Relaxed structures: Cmce Bi2TeO6(110) on R-3m MgAl2Se4(0001)

2 cells of Bi2TeO6(110) on 7 of MgAl2Se4(0001), with [1-12] along [41-50]; the film is strained by +2.4% and −4.6% in the plane and +0.4% along its normal. The learned potential PET-MAD placed the film on the substrate, for up to three pairs of terminations. DFT then relaxed up to 6 Å on each side of the interface, with the rest of the substrate held and the rest of the film rigid, and the same atoms of each slab alone.

The interface (28 Al, 32 Bi, 14 Mg, 96 O, 56 Se and 16 Te atoms), relaxed in r2SCAN+rVV10:
242
Lattice="-1.9371 10.0654 0 -7.7483 -6.7102 0 0 0 60.48" pbc="T T F"
Se -7.745 -2.251 7.068
Se -3.871 -2.251 7.068
Se -5.808 1.104 7.068
Se -1.934 1.104 7.068
Se -7.745 4.459 7.068
Se -3.871 4.459 7.068
Se -1.934 7.814 7.068
Al -7.746 -4.488 8.127
Al -5.809 -1.133 8.127
Al -1.935 -1.133 8.127
Al -7.746 2.222 8.127
Al -3.872 2.222 8.127
Al -5.809 5.577 8.127
Al -1.935 5.577 8.127
Se -7.747 -4.474 10.411
Se -5.81 -1.119 10.411
Se -1.936 -1.119 10.411
Se -7.748 2.236 10.411
Se -3.873 2.236 10.411
Se -5.81 5.591 10.411
Se -1.936 5.591 10.411
Mg -7.748 -2.237 11.845
Mg -3.874 -2.237 11.845
Mg -5.811 1.118 11.845
Mg -1.937 1.118 11.845
Mg -7.748 4.473 11.845
Mg -3.874 4.473 11.845
Mg -1.937 7.829 11.845
Se -5.811 -3.355 13.277
Se -7.748 0 13.277
Se -3.874 0 13.277
Se 0 0 13.277
Se -5.811 3.355 13.277
Se -1.937 3.355 13.277
Se -3.874 6.71 13.277
Al -5.811 -3.355 15.562
Al -7.748 0 15.562
Al -3.874 0 15.562
Al 0 0 15.562
Al -5.811 3.355 15.562
Al -1.937 3.355 15.562
Al -3.874 6.71 15.562
Se -7.748 -2.237 16.614
Se -3.874 -2.237 16.614
Se -5.811 1.118 16.614
Se -1.937 1.118 16.614
Se -7.748 4.473 16.614
Se -3.874 4.473 16.614
Se -1.937 7.829 16.614
Se -5.811 -3.355 19.933
Se -7.748 0 19.933
Se -3.874 0 19.933
Se 0 0 19.933
Se -5.811 3.355 19.933
Se -1.937 3.355 19.933
Se -3.874 6.71 19.933
Al -7.748 -2.237 20.985
Al -3.874 -2.237 20.985
Al -5.811 1.118 20.985
Al -1.937 1.118 20.985
Al -7.748 4.473 20.985
Al -3.874 4.473 20.985
Al -1.937 7.829 20.985
Se -7.748 -2.237 23.27
Se -3.874 -2.237 23.27
Se -5.811 1.118 23.27
Se -1.937 1.118 23.27
Se -7.748 4.473 23.27
Se -3.874 4.473 23.27
Se -1.937 7.829 23.27
Mg -5.811 -3.355 24.702
Mg -7.748 0 24.702
Mg -3.874 0 24.702
Mg 0 0 24.702
Mg -5.811 3.355 24.702
Mg -1.937 3.355 24.702
Mg -3.874 6.71 24.702
Se -7.74 -4.476 26.149
Se -7.747 2.241 26.117
Se -3.876 2.235 26.141
Se -5.814 5.592 26.137
Se -1.944 5.592 26.093
Se -5.808 -1.12 26.167
Se -1.935 -1.11 26.152
Al -7.695 -4.481 28.439
Al -1.935 -1.069 28.441
Al -7.783 2.249 28.394
Al -3.866 2.209 28.427
Al -5.845 5.622 28.422
Al -1.971 5.574 28.365
Al -5.787 -1.141 28.462
Se -7.796 -0.012 29.397
Se -1.915 3.352 29.43
Se -3.881 6.729 29.434
Se -5.803 -3.357 29.547
Se -3.875 0.01 29.536
Se -9.668 3.355 29.519
Se -5.81 3.363 29.451
O -6.392 -0.941 32.231
Bi -3.311 4.792 32.33
Bi -6.965 1.4 32.378
O -3.176 2.473 32.601
O -0.511 1.166 32.717
O -4.051 -2.326 33.056
O -8.694 1.349 33.497
O -6.869 3.139 33.642
O -1.602 4.122 33.617
O -3.037 6.504 33.622
Te -5.307 -1.198 33.734
Te -1.609 2.215 33.67
O -4.876 4.761 33.664
O -5.806 0.627 34.109
O -6.615 -2.144 34.707
O -2.787 1.221 34.794
Bi -1.236 6.214 34.798
Bi -5.106 2.88 34.873
Bi -8.654 3.055 34.984
Bi -4.796 6.487 35.025
O -8.155 -4.378 35.228
O -4.231 -1.047 35.366
O -5.497 -4.435 35.832
O -1.587 -1.051 35.879
O -2.9 5.978 36.23
Te -6.887 -3.295 36.307
O -8.86 1.171 36.294
O -6.831 2.663 36.255
Te -2.991 0.073 36.375
O -4.99 4.524 36.38
O -8.27 -2.119 36.796
O -4.394 1.224 36.911
Bi -6.777 0.666 37.306
Bi -2.927 4.026 37.32
O -5.768 -2.113 37.434
O -1.876 1.266 37.44
O -7.118 -4.395 37.877
O -3.203 -1.045 37.924
Bi -6.512 4.361 37.941
Bi -2.621 7.715 37.904
O -9.406 3.07 38.262
O -5.532 6.425 38.262
Te -4.476 -2.116 38.896
O -8.384 0.448 38.922
Te -0.602 1.239 38.896
O -6.382 2.03 38.89
O -4.51 3.803 38.922
O -2.507 5.385 38.89
O -5.351 -0.59 39.542
O -1.476 2.765 39.542
Bi -8.243 -1.71 39.756
Bi -4.369 1.645 39.756
O -5.673 -3.147 40.013
O -1.798 0.208 40.013
O -7.069 -5.482 40.357
O -3.195 -2.127 40.357
Bi -7.947 1.841 40.609
Bi -4.073 5.196 40.609
O -6.432 4.509 40.82
O -2.558 7.864 40.82
O -5.822 1.401 41.439
O -1.947 4.756 41.439
Te -5.857 -4.434 41.459
Te -1.983 -1.079 41.459
O -7.835 -0.202 41.477
O -3.961 3.153 41.477
O -7.221 -3.319 42.105
O -3.347 0.036 42.105
Bi -5.709 -0.643 42.315
Bi -1.835 2.712 42.315
O -4.649 -3.389 42.561
O -0.775 -0.034 42.561
O -7.975 4.352 42.908
O -4.101 7.707 42.908
Bi -5.407 2.904 43.164
Bi -1.533 6.259 43.164
O -8.295 1.787 43.382
O -4.42 5.142 43.382
O -7.272 -0.835 44.041
O -5.27 0.747 44.01
O -3.398 2.52 44.041
Te -9.176 3.311 44.016
O -1.396 4.102 44.01
Te -5.302 6.666 44.016
O -4.239 -1.873 44.661
O -0.365 1.482 44.661
Bi -7.131 -2.993 44.876
Bi -3.257 0.362 44.876
O -6.498 5.635 45.133
O -2.624 8.99 45.133
O -7.895 3.3 45.477
O -4.021 6.655 45.477
Bi -6.836 0.558 45.728
Bi -2.962 3.913 45.728
O -5.321 3.226 45.94
O -1.447 6.581 45.94
O -6.724 -1.485 46.597
O -4.71 0.118 46.559
O -2.85 1.87 46.597
O -0.836 3.473 46.559
Te -6.683 4.348 46.578
Te -2.809 7.704 46.578
O -6.109 -4.602 47.225
O -2.235 -1.247 47.225
Bi -4.559 -1.91 47.454
Bi -0.684 1.445 47.454
O -9.3 2.093 47.58
O -5.426 5.448 47.58
O -6.83 3.098 48.081
O -2.956 6.453 48.081
Bi -8.166 -1.684 48.255
Bi -4.292 1.671 48.255
O -7.169 0.599 48.596
O -3.295 3.954 48.596
O -8.006 -3.834 49.05
O -4.131 -0.479 49.05
Te -8.162 2.112 49.142
Te -4.288 5.467 49.142
O -6.147 -2.077 49.308
O -2.273 1.278 49.308
O -9.05 3.722 49.606
O -5.176 7.077 49.606
Bi -6.135 -4.254 50.05
Bi -2.261 -0.899 50.05
O -5.607 4.476 50.16
O -1.733 7.831 50.16
O -8.104 -1.056 50.733
O -4.229 2.299 50.733
Bi -5.827 -0.481 50.826
O -7.094 2.177 50.84
Bi -1.953 2.874 50.826
O -3.22 5.532 50.84
O -7.508 -3.985 51.694
O -3.634 -0.63 51.694
Te -5.637 3.112 51.659
Te -1.763 6.467 51.659
O -6.01 -1.601 52.676
O -2.136 1.755 52.676
O -6.228 4.38 52.786
O -2.353 7.735 52.786
O -5.404 1.695 52.965
O -1.529 5.05 52.965
Bi -7.48 -2.795 53.407
Bi -3.605 0.56 53.407

The strained slab of Cmce Bi2TeO6(110) alone (32 Bi, 96 O and 16 Te atoms), relaxed in r2SCAN+rVV10:
144
Lattice="-1.9371 10.0654 0 -7.7483 -6.7102 0 0 0 34.56" pbc="T T F"
Bi -7.74 1.428 6.629
Bi -3.853 4.782 6.624
O -6.811 -0.491 7.035
O -2.939 2.858 7.035
O -2.476 6.074 7.35
O -4.38 -1.866 7.371
O -0.506 1.48 7.372
O -6.379 2.733 7.367
O -8.939 1.583 8.323
O -5.049 4.946 8.319
Te -5.527 -0.946 8.394
Te -1.653 2.405 8.392
O -6.707 -2.191 9.226
O -2.831 1.163 9.229
Bi -5.251 2.755 9.205
Bi -1.373 6.103 9.206
O -6.144 0.576 9.276
O -2.268 3.926 9.274
O -8.066 -4.424 9.898
O -4.195 -1.066 9.902
Bi -9.033 2.999 9.937
Bi -5.156 6.356 9.937
O -5.423 -4.34 10.418
O -1.55 -0.984 10.418
O -6.876 2.687 10.703
O -3.002 6.04 10.7
Te -6.891 -3.265 10.898
Te -3.018 0.092 10.901
O -8.884 1.106 10.967
O -5.01 4.462 10.966
O -8.245 -2.076 11.45
O -4.371 1.282 11.452
Bi -6.777 0.647 11.772
Bi -2.903 4.001 11.773
O -5.736 -2.086 11.965
O -1.861 1.272 11.965
O -7.069 -4.403 12.441
O -3.195 -1.047 12.444
Bi -6.493 4.234 12.557
Bi -2.618 7.59 12.557
O -9.396 3.066 12.805
O -5.522 6.421 12.805
Te -4.467 -2.12 13.439
Te -0.593 1.235 13.439
O -6.372 2.026 13.434
O -2.498 5.381 13.434
O -8.374 0.444 13.465
O -4.5 3.8 13.465
O -5.341 -0.594 14.085
O -1.467 2.761 14.085
Bi -8.233 -1.714 14.3
Bi -4.359 1.641 14.3
O -5.663 -3.151 14.556
O -1.789 0.204 14.556
O -7.06 -5.486 14.901
O -3.186 -2.131 14.901
Bi -7.938 1.837 15.152
Bi -4.064 5.192 15.152
O -6.423 4.505 15.363
O -2.549 7.86 15.363
Te -5.848 -4.438 16.002
Te -1.973 -1.083 16.002
O -7.826 -0.206 16.021
O -5.812 1.397 15.983
O -3.952 3.149 16.021
O -1.938 4.752 15.983
O -7.211 -3.323 16.649
O -3.337 0.032 16.649
Bi -5.699 -0.647 16.859
Bi -1.825 2.708 16.859
O -4.64 -3.393 17.105
O -0.766 -0.038 17.105
O -7.966 4.348 17.451
O -4.092 7.703 17.451
Bi -5.398 2.9 17.708
Bi -1.524 6.255 17.708
O -8.285 1.783 17.925
O -4.411 5.138 17.925
O -7.263 -0.839 18.585
O -5.261 0.743 18.553
O -3.389 2.516 18.585
Te -9.167 3.307 18.559
O -1.387 4.098 18.553
Te -5.293 6.662 18.559
O -4.23 -1.877 19.205
O -0.356 1.478 19.205
Bi -7.122 -2.997 19.419
Bi -3.248 0.358 19.419
O -6.489 5.631 19.676
O -2.615 8.986 19.676
O -7.886 3.296 20.02
O -4.011 6.651 20.02
Bi -6.827 0.554 20.272
Bi -2.953 3.909 20.272
O -5.312 3.222 20.483
O -1.437 6.577 20.483
O -6.714 -1.489 21.14
O -4.701 0.114 21.102
O -2.84 1.866 21.14
O -0.827 3.469 21.102
Te -6.673 4.345 21.122
Te -2.799 7.7 21.122
O -6.1 -4.606 21.768
O -2.226 -1.251 21.768
Bi -4.549 -1.914 21.997
Bi -0.675 1.441 21.997
O -9.291 2.089 22.123
O -5.417 5.445 22.123
O -6.82 3.094 22.624
O -2.946 6.45 22.624
Bi -8.156 -1.688 22.799
Bi -4.282 1.667 22.799
O -7.16 0.595 23.139
O -3.285 3.95 23.139
O -7.996 -3.838 23.593
O -4.122 -0.483 23.593
Te -8.153 2.108 23.686
Te -4.279 5.463 23.686
O -6.137 -2.081 23.852
O -2.263 1.274 23.852
O -9.04 3.718 24.149
O -5.166 7.073 24.149
Bi -6.126 -4.258 24.594
Bi -2.252 -0.903 24.594
O -5.598 4.472 24.703
O -1.724 7.827 24.703
O -8.094 -1.06 25.277
O -4.22 2.295 25.277
Bi -5.818 -0.485 25.37
O -7.085 2.173 25.384
Bi -1.944 2.87 25.37
O -3.211 5.528 25.384
O -7.499 -3.989 26.238
O -3.625 -0.634 26.238
Te -5.627 3.108 26.202
Te -1.753 6.463 26.202
O -6.001 -1.604 27.219
O -2.127 1.751 27.219
O -6.218 4.376 27.33
O -2.344 7.731 27.33
O -5.394 1.691 27.509
O -1.52 5.046 27.509
Bi -7.47 -2.799 27.95
Bi -3.596 0.556 27.95
